Relaxed structures: I4/mmm NbGa3(001) on P-421m BaTe3(001)

9 cells of NbGa3(001) on 2 of BaTe3(001), with [010] along [110]; the film is strained by −0.6% and −0.6% in the plane and +0.3% along its normal. The learned potential PET-MAD placed the film on the substrate, for up to three pairs of terminations. DFT then relaxed up to 6 Å on each side of the interface, with the rest of the substrate held and the rest of the film rigid, and the same atoms of each slab alone.

The interface (20 Ba, 81 Ga, 27 Nb and 60 Te atoms), relaxed in r2SCAN+rVV10:
188
Lattice="7.9709 7.9709 0 -7.9709 7.9709 0 0 0 48" pbc="T T F"
Te -1.604 2.402 6.558
Te 1.576 5.581 6.559
Te -1.604 10.373 6.558
Te 1.576 13.551 6.559
Te -0.013 3.99 8.209
Te -0.013 11.961 8.209
Ba -0.004 0.017 8.643
Ba -3.996 4.002 8.644
Ba 3.975 4.002 8.644
Ba -0.004 7.987 8.643
Te -3.98 7.982 9.414
Te 3.991 7.982 9.414
Te -1.648 2.346 10.95
Te 1.638 5.632 10.948
Te -2.316 6.306 10.906
Te 5.655 6.306 10.906
Te -5.657 9.646 10.907
Te 2.314 9.646 10.907
Te -1.648 10.317 10.95
Te 1.638 13.603 10.948
Te 0 3.985 12.573
Te 0 11.956 12.573
Ba 0 0 13.111
Ba -3.985 3.985 13.111
Ba 3.985 3.985 13.111
Ba 0 7.971 13.111
Te -3.985 7.971 13.648
Te 3.985 7.971 13.648
Te -1.601 2.385 15.34
Te 1.601 5.586 15.34
Te -2.385 6.37 15.308
Te 5.586 6.37 15.308
Te -5.586 9.572 15.308
Te 2.385 9.572 15.308
Te -1.601 10.356 15.34
Te 1.601 13.557 15.34
Te 0 3.985 17
Te 0 11.956 17
Ba 0 0 17.537
Ba -3.985 3.985 17.537
Ba 3.985 3.985 17.537
Ba 0 7.971 17.537
Te -3.985 7.971 18.074
Te 3.985 7.971 18.074
Te -2.385 6.37 19.734
Te 5.586 6.37 19.734
Te -5.586 9.572 19.734
Te 2.385 9.572 19.734
Te -1.601 2.385 19.766
Te 1.601 5.586 19.766
Te -1.601 10.356 19.766
Te 1.601 13.557 19.766
Te 0 3.985 21.426
Te 0 11.956 21.426
Ba 0 0 21.963
Ba -3.985 3.985 21.963
Ba 3.985 3.985 21.963
Ba 0 7.971 21.963
Te -3.985 7.971 22.501
Te 3.985 7.971 22.501
Te -2.319 6.384 24.115
Te 5.655 6.37 24.091
Te -1.599 10.342 24.141
Te -1.63 2.315 24.183
Te 1.656 5.647 24.175
Te -5.512 9.573 24.217
Te 2.455 9.574 24.218
Te 1.688 13.627 24.219
Te -0.035 4.01 25.683
Te 0.044 11.972 25.794
Ba -3.646 4.086 26.417
Ba 7.914 7.931 26.409
Ba -0.071 8.017 26.402
Ba -3.533 12.057 26.446
Te 2.019 2.221 28.117
Te 1.879 5.629 28.087
Te -3.154 7.777 28.054
Te 4.806 7.991 28.078
Te 2.064 10.132 28.231
Te 1.89 13.591 28.165
Ga -1.975 3.889 29.812
Ga 6.135 6.458 29.922
Ga -1.829 9.283 29.913
Ga 0.687 1.153 30.153
Ga 3.459 3.884 30.177
Ga 0.666 6.645 30.189
Ga 0.602 11.865 30.2
Nb 0.737 3.894 30.268
Nb 3.303 11.869 30.346
Nb 3.448 6.526 30.353
Ga -4.571 6.556 30.415
Nb -1.931 6.562 30.446
Nb -4.507 9.205 30.368
Nb 6.059 9.187 30.446
Nb 0.738 9.241 30.517
Ga 3.422 9.196 30.482
Nb 0.729 14.499 30.529
Nb -1.961 11.856 30.554
Ga -0.6 2.58 32.526
Ga 2.057 2.57 32.505
Ga -3.226 5.2 32.549
Ga -0.606 5.21 32.526
Ga 2.051 5.211 32.509
Ga 4.71 5.215 32.565
Ga -5.911 7.892 32.589
Ga -3.22 7.875 32.55
Ga -0.601 7.874 32.567
Ga 2.058 7.861 32.594
Ga 4.756 7.867 32.556
Ga 7.373 7.891 32.569
Ga -3.253 10.531 32.572
Ga -0.609 10.535 32.592
Ga 2.052 10.553 32.577
Ga 4.756 10.555 32.559
Ga -0.613 13.194 32.59
Ga 2.051 13.182 32.577
Nb 0.735 1.248 34.74
Nb -1.92 3.893 34.748
Ga 0.729 3.894 34.732
Nb 3.374 3.893 34.743
Nb 0.733 6.54 34.74
Nb -4.574 6.55 34.756
Ga -1.919 6.545 34.756
Ga 3.387 6.546 34.755
Nb 6.04 6.557 34.764
Ga -4.582 9.209 34.754
Nb -1.927 9.199 34.764
Ga 0.733 9.206 34.77
Nb 3.398 9.206 34.753
Ga 6.053 9.212 34.761
Ga -1.927 11.864 34.77
Nb 0.741 11.864 34.782
Ga 3.396 11.864 34.761
Ga 0.732 14.524 34.768
Ga -0.595 2.566 36.968
Ga 2.063 2.567 36.968
Ga -3.252 5.223 36.968
Ga -0.594 5.223 36.968
Ga 2.062 5.223 36.968
Ga 4.72 5.223 36.968
Ga -5.909 7.88 36.968
Ga -3.251 7.88 36.968
Ga -0.595 7.88 36.968
Ga 2.063 7.88 36.968
Ga 4.719 7.88 36.968
Ga 7.377 7.88 36.968
Ga -3.252 10.537 36.968
Ga -0.594 10.537 36.968
Ga 2.062 10.537 36.968
Ga 4.72 10.537 36.968
Ga -0.595 13.194 36.968
Ga 2.063 13.194 36.968
Nb 0.733 3.892 39.071
Nb -1.924 6.549 39.071
Nb 3.39 6.549 39.071
Nb -4.581 9.206 39.071
Nb 0.733 9.206 39.071
Nb 6.047 9.206 39.071
Nb -1.924 11.863 39.071
Nb 3.39 11.863 39.071
Nb 0.733 14.52 39.071
Ga 0.733 1.236 39.257
Ga -1.924 3.893 39.257
Ga 3.39 3.893 39.257
Ga -4.581 6.55 39.257
Ga 0.733 6.55 39.257
Ga 6.046 6.55 39.257
Ga -1.924 9.207 39.257
Ga 3.39 9.207 39.257
Ga 0.733 11.864 39.257
Ga -0.594 2.564 41.42
Ga 2.06 2.568 41.427
Ga -3.251 5.221 41.42
Ga -0.597 5.225 41.427
Ga 2.062 5.221 41.42
Ga 4.717 5.225 41.427
Ga -5.908 7.878 41.42
Ga -3.254 7.882 41.427
Ga -0.595 7.878 41.42
Ga 2.06 7.882 41.427
Ga 4.72 7.878 41.42
Ga 7.374 7.882 41.427
Ga -3.251 10.535 41.42
Ga -0.597 10.539 41.427
Ga 2.062 10.535 41.42
Ga 4.717 10.539 41.427
Ga -0.594 13.192 41.42
Ga 2.06 13.196 41.427

The strained slab of I4/mmm NbGa3(001) alone (81 Ga and 27 Nb atoms), relaxed in r2SCAN+rVV10:
108
Lattice="7.9709 7.9709 0 -7.9709 7.9709 0 0 0 25.6" pbc="T T F"
Ga 0.726 1.264 7.166
Ga -1.93 3.921 7.164
Ga 3.386 3.919 7.166
Ga -4.586 6.577 7.169
Ga 0.725 6.577 7.166
Ga 6.04 6.575 7.164
Ga -1.932 9.232 7.18
Ga 3.383 9.234 7.17
Ga 0.728 11.891 7.159
Nb 0.729 3.922 7.623
Nb -1.93 6.582 7.624
Nb 3.382 6.575 7.624
Nb -4.583 9.235 7.625
Nb 0.721 9.234 7.624
Nb 6.04 9.233 7.623
Nb -1.93 11.886 7.624
Nb 3.383 11.892 7.622
Nb 0.727 14.548 7.622
Ga -0.602 2.592 9.68
Ga 2.054 2.592 9.682
Ga -3.259 5.247 9.682
Ga -0.602 5.248 9.682
Ga 2.055 5.249 9.682
Ga 4.713 5.252 9.682
Ga -5.917 7.907 9.682
Ga -3.26 7.905 9.687
Ga -0.599 7.904 9.686
Ga 2.058 7.908 9.683
Ga 4.713 7.906 9.681
Ga 7.369 7.906 9.68
Ga -3.261 10.566 9.686
Ga -0.599 10.566 9.686
Ga 2.055 10.564 9.68
Ga 4.712 10.563 9.681
Ga -0.602 13.221 9.679
Ga 2.054 13.22 9.681
Nb 0.726 1.263 11.937
Nb -1.931 3.92 11.936
Ga 0.726 3.92 11.864
Nb 3.383 3.92 11.938
Nb -4.588 6.577 11.937
Ga -1.931 6.577 11.865
Nb 0.726 6.577 11.938
Ga 3.382 6.577 11.865
Nb 6.04 6.577 11.936
Ga -4.588 9.234 11.866
Nb -1.931 9.234 11.941
Ga 0.726 9.234 11.865
Nb 3.383 9.234 11.936
Ga 6.04 9.234 11.864
Ga -1.931 11.891 11.865
Nb 0.725 11.891 11.936
Ga 3.382 11.891 11.864
Ga 0.726 14.547 11.863
Ga -0.603 2.592 14.14
Ga 2.055 2.593 14.139
Ga -3.26 5.249 14.14
Ga -0.602 5.25 14.139
Ga 2.054 5.249 14.14
Ga 4.712 5.25 14.139
Ga -5.917 7.906 14.14
Ga -3.259 7.907 14.139
Ga -0.603 7.906 14.14
Ga 2.055 7.907 14.139
Ga 4.711 7.906 14.14
Ga 7.369 7.907 14.139
Ga -3.26 10.563 14.14
Ga -0.602 10.564 14.139
Ga 2.054 10.563 14.14
Ga 4.712 10.564 14.139
Ga -0.603 13.22 14.14
Ga 2.055 13.221 14.139
Nb 0.725 3.919 16.243
Nb -1.932 6.576 16.243
Nb 3.382 6.576 16.243
Nb -4.589 9.233 16.243
Nb 0.725 9.233 16.243
Nb 6.039 9.233 16.243
Nb -1.932 11.89 16.243
Nb 3.382 11.89 16.243
Nb 0.725 14.546 16.243
Ga 0.725 1.262 16.429
Ga -1.932 3.919 16.429
Ga 3.382 3.919 16.429
Ga -4.589 6.576 16.429
Ga 0.725 6.576 16.429
Ga 6.039 6.576 16.429
Ga -1.932 9.233 16.429
Ga 3.382 9.233 16.429
Ga 0.725 11.89 16.429
Ga -0.602 2.591 18.592
Ga 2.052 2.595 18.599
Ga -3.259 5.248 18.592
Ga 2.055 5.248 18.592
Ga -0.605 5.252 18.599
Ga 4.709 5.252 18.599
Ga -5.916 7.905 18.592
Ga -3.262 7.909 18.599
Ga -0.602 7.905 18.592
Ga 2.052 7.909 18.599
Ga 4.712 7.905 18.592
Ga 7.366 7.909 18.599
Ga -3.259 10.562 18.592
Ga -0.605 10.566 18.599
Ga 2.055 10.561 18.592
Ga 4.709 10.566 18.599
Ga -0.602 13.218 18.592
Ga 2.052 13.223 18.599

The interface (20 Ba, 81 Ga, 27 Nb and 60 Te atoms), relaxed in r2SCAN+rVV10:
188
Lattice="7.9709 7.9709 0 -7.9709 7.9709 0 0 0 50.4" pbc="T T F"
Te -1.604 2.402 7.569
Te 1.576 5.581 7.571
Te -1.604 10.373 7.569
Te 1.576 13.551 7.571
Te -0.013 3.99 9.22
Te -0.013 11.961 9.22
Ba -0.004 0.017 9.655
Ba -3.996 4.002 9.656
Ba 3.975 4.002 9.656
Ba -0.004 7.987 9.655
Te -3.98 7.982 10.426
Te 3.991 7.982 10.426
Te -2.316 6.306 11.917
Te 5.655 6.306 11.917
Te -5.657 9.646 11.919
Te 2.314 9.646 11.919
Te -1.648 2.346 11.961
Te 1.638 5.632 11.96
Te -1.648 10.317 11.961
Te 1.638 13.603 11.96
Te 0 3.985 13.585
Te 0 11.956 13.585
Ba 0 0 14.122
Ba -3.985 3.985 14.122
Ba 3.985 3.985 14.122
Ba 0 7.971 14.122
Te -3.985 7.971 14.659
Te 3.985 7.971 14.659
Te -2.385 6.37 16.32
Te 5.586 6.37 16.32
Te -5.586 9.572 16.32
Te 2.385 9.572 16.32
Te -1.601 2.385 16.351
Te 1.601 5.586 16.351
Te -1.601 10.356 16.351
Te 1.601 13.557 16.351
Te 0 3.985 18.011
Te 0 11.956 18.011
Ba 0 0 18.549
Ba -3.985 3.985 18.549
Ba 3.985 3.985 18.549
Ba 0 7.971 18.549
Te -3.985 7.971 19.086
Te 3.985 7.971 19.086
Te -2.385 6.37 20.746
Te 5.586 6.37 20.746
Te -5.586 9.572 20.746
Te 2.385 9.572 20.746
Te -1.601 2.385 20.778
Te 1.601 5.586 20.778
Te -1.601 10.356 20.778
Te 1.601 13.557 20.778
Te 0 3.985 22.438
Te 0 11.956 22.438
Ba 0 0 22.975
Ba -3.985 3.985 22.975
Ba 3.985 3.985 22.975
Ba 0 7.971 22.975
Te -3.985 7.971 23.512
Te 3.985 7.971 23.512
Te 1.61 13.562 25.147
Te -1.655 2.328 25.15
Te -2.388 6.351 25.155
Te 5.585 6.371 25.178
Te -5.604 9.568 25.159
Te 2.383 9.567 25.179
Te -1.7 10.258 25.203
Te 1.597 5.588 25.328
Te -0.038 11.916 26.732
Te -0.114 3.866 26.859
Ba -0.023 7.997 27.245
Ba -3.958 11.948 27.241
Ba -4.065 4.182 27.484
Ba -7.741 7.876 27.5
Te -4.624 7.297 28.968
Te 5.937 9.902 28.953
Te 1.911 9.894 29.452
Te -2.028 13.84 29.453
Te 2.001 3.044 29.953
Te -0.904 5.955 29.954
Ga -4.734 7.188 31.607
Ga 3.206 7.158 31.606
Ga 5.907 9.861 31.559
Ga -2.07 9.854 31.711
Ga 0.462 10.048 31.716
Ga -1.873 12.385 31.713
Ga 0.507 1.689 31.821
Ga -2.262 4.461 31.82
Ga 3.356 4.684 31.835
Ga 5.988 7.212 31.756
Ga 0.733 7.308 31.836
Ga 3.258 9.939 31.753
Ga 3.222 12.513 31.781
Ga 0.693 12.616 31.756
Ga 0.591 15.144 31.779
Ga 0.612 4.564 31.918
Ga -2.139 7.359 31.902
Ga -4.566 9.783 31.902
Nb 4.595 8.548 33.684
Nb -0.766 3.187 33.764
Nb -3.416 5.929 33.879
Ga 4.562 5.926 33.945
Nb -5.994 8.508 33.879
Ga 1.973 8.515 33.946
Nb -0.681 8.562 33.882
Nb -3.362 11.243 33.881
Nb 1.919 11.189 33.91
Nb -0.734 13.844 33.911
Ga 1.916 13.839 33.946
Ga 1.937 3.185 33.953
Nb 1.882 5.835 33.983
Ga -0.767 5.89 33.952
Ga 7.257 8.509 34.129
Ga -3.337 8.586 34.147
Ga -0.72 11.204 34.066
Ga 4.556 11.21 34.129
Ga 0.611 1.903 36.144
Ga 3.253 4.537 36.138
Ga -2.05 4.564 36.144
Ga 0.6 4.553 36.134
Ga -4.715 7.208 36.149
Ga 0.585 7.205 36.138
Ga 3.241 7.194 36.137
Ga 5.905 7.186 36.143
Ga 0.61 9.852 36.142
Ga 3.233 9.857 36.143
Ga 5.899 9.852 36.143
Ga -2.072 12.534 36.142
Ga -2.05 7.201 36.157
Ga -4.722 9.873 36.157
Ga -2.047 9.877 36.172
Ga 0.597 12.52 36.151
Ga 3.244 12.538 36.155
Ga 0.614 15.167 36.155
Nb 1.924 3.219 38.257
Nb -0.733 5.876 38.257
Nb 4.581 5.876 38.257
Nb -3.39 8.533 38.257
Nb 1.924 8.533 38.257
Nb 7.238 8.533 38.257
Nb -0.733 11.19 38.257
Nb 4.581 11.19 38.257
Nb 1.924 13.847 38.257
Ga -0.733 3.22 38.403
Ga -3.39 5.877 38.403
Ga 1.924 5.877 38.403
Ga -6.047 8.534 38.403
Ga -0.733 8.534 38.403
Ga 4.581 8.534 38.403
Ga -3.39 11.191 38.403
Ga 1.924 11.191 38.403
Ga -0.733 13.848 38.403
Ga 0.598 1.895 40.538
Ga -2.059 4.552 40.538
Ga 0.597 4.551 40.54
Ga 3.255 4.552 40.538
Ga -4.716 7.209 40.538
Ga -2.06 7.207 40.54
Ga 0.598 7.209 40.538
Ga 3.254 7.207 40.54
Ga 5.912 7.209 40.538
Ga -4.717 9.864 40.54
Ga -2.059 9.866 40.538
Ga 0.597 9.864 40.54
Ga 3.255 9.866 40.538
Ga 5.911 9.864 40.54
Ga -2.06 12.521 40.54
Ga 0.598 12.523 40.538
Ga 3.254 12.521 40.54
Ga 0.597 15.178 40.54
Nb -0.731 3.219 42.58
Nb -3.388 5.876 42.58
Nb 1.926 5.876 42.58
Nb -6.045 8.533 42.58
Nb -0.731 8.533 42.58
Nb 4.583 8.533 42.58
Nb -3.388 11.19 42.58
Nb 1.926 11.19 42.58
Nb -0.731 13.847 42.58
Ga 1.928 3.216 42.946
Ga -0.729 5.873 42.946
Ga 4.585 5.873 42.946
Ga -3.386 8.53 42.946
Ga 1.928 8.53 42.946
Ga 7.242 8.53 42.946
Ga -0.729 11.187 42.946
Ga 4.585 11.187 42.946
Ga 1.928 13.844 42.946

The strained slab of I4/mmm NbGa3(001) alone (81 Ga and 27 Nb atoms), relaxed in r2SCAN+rVV10:
108
Lattice="7.9709 7.9709 0 -7.9709 7.9709 0 0 0 25.6" pbc="T T F"
Ga 0.312 1.549 7.246
Ga -2.342 4.212 7.21
Ga 0.309 4.207 7.203
Ga 2.969 4.211 7.18
Ga -5.002 6.868 7.181
Ga -2.335 6.87 7.201
Ga 0.313 6.864 7.245
Ga 2.969 6.867 7.187
Ga 5.628 6.87 7.242
Ga -5.004 9.523 7.178
Ga -2.343 9.526 7.205
Ga 0.307 9.518 7.208
Ga 2.969 9.524 7.174
Ga 5.635 9.524 7.202
Ga -2.337 12.187 7.195
Ga 0.313 12.179 7.228
Ga 2.969 12.183 7.173
Ga 0.307 14.836 7.215
Ga 1.645 2.886 9.342
Ga 4.294 5.533 9.342
Ga -3.674 8.193 9.331
Ga 1.645 8.2 9.345
Ga 4.295 10.85 9.328
Ga 1.645 13.512 9.34
Ga -1.018 5.536 9.36
Ga 6.955 8.194 9.374
Ga -1.018 10.85 9.352
Nb -1.015 2.88 9.537
Nb -3.673 5.537 9.527
Nb 1.639 5.541 9.533
Nb -6.33 8.197 9.533
Nb -1.015 8.194 9.54
Nb 4.299 8.193 9.53
Nb -3.672 10.85 9.527
Nb 1.64 10.855 9.529
Nb -1.016 13.508 9.539
Ga 0.314 1.554 11.679
Ga -2.346 4.209 11.676
Ga 0.313 4.21 11.677
Ga 2.97 4.211 11.676
Ga -5 6.868 11.675
Ga -2.345 6.868 11.676
Ga 0.313 6.868 11.678
Ga 2.969 6.868 11.675
Ga 5.625 6.865 11.679
Ga -5 9.524 11.674
Ga -2.345 9.523 11.676
Ga 0.313 9.524 11.677
Ga 2.97 9.526 11.675
Ga 5.625 9.525 11.677
Ga -2.344 12.18 11.676
Ga 0.314 12.181 11.677
Ga 2.97 12.182 11.673
Ga 0.314 14.837 11.678
Nb 1.641 2.881 13.852
Nb -1.016 5.538 13.852
Nb 4.298 5.538 13.852
Nb -3.673 8.195 13.852
Nb 1.641 8.195 13.852
Nb 6.955 8.195 13.852
Nb -1.016 10.852 13.852
Nb 4.298 10.852 13.852
Nb 1.641 13.508 13.852
Ga -1.016 2.881 13.998
Ga -3.673 5.538 13.998
Ga 1.641 5.538 13.998
Ga -6.33 8.195 13.998
Ga -1.016 8.195 13.998
Ga 4.298 8.195 13.998
Ga -3.673 10.852 13.998
Ga 1.641 10.852 13.998
Ga -1.016 13.509 13.998
Ga 0.315 1.556 16.133
Ga -2.342 4.213 16.133
Ga 0.314 4.212 16.135
Ga 2.972 4.213 16.133
Ga -4.999 6.87 16.133
Ga -2.343 6.869 16.135
Ga 0.315 6.87 16.133
Ga 2.971 6.869 16.135
Ga 5.629 6.87 16.133
Ga -5 9.526 16.135
Ga -2.342 9.527 16.133
Ga 0.314 9.526 16.135
Ga 2.972 9.527 16.133
Ga 5.628 9.526 16.135
Ga -2.343 12.183 16.135
Ga 0.315 12.184 16.133
Ga 2.971 12.183 16.135
Ga 0.314 14.84 16.135
Nb -1.014 2.88 18.175
Nb -3.671 5.537 18.175
Nb 1.643 5.537 18.175
Nb -6.328 8.194 18.175
Nb -1.014 8.194 18.175
Nb 4.3 8.194 18.175
Nb -3.671 10.851 18.175
Nb 1.643 10.851 18.175
Nb -1.014 13.508 18.175
Ga 1.645 2.878 18.541
Ga -1.012 5.535 18.541
Ga 4.302 5.535 18.541
Ga -3.669 8.192 18.541
Ga 1.645 8.192 18.541
Ga 6.959 8.192 18.541
Ga -1.012 10.848 18.541
Ga 4.302 10.848 18.541
Ga 1.645 13.505 18.541
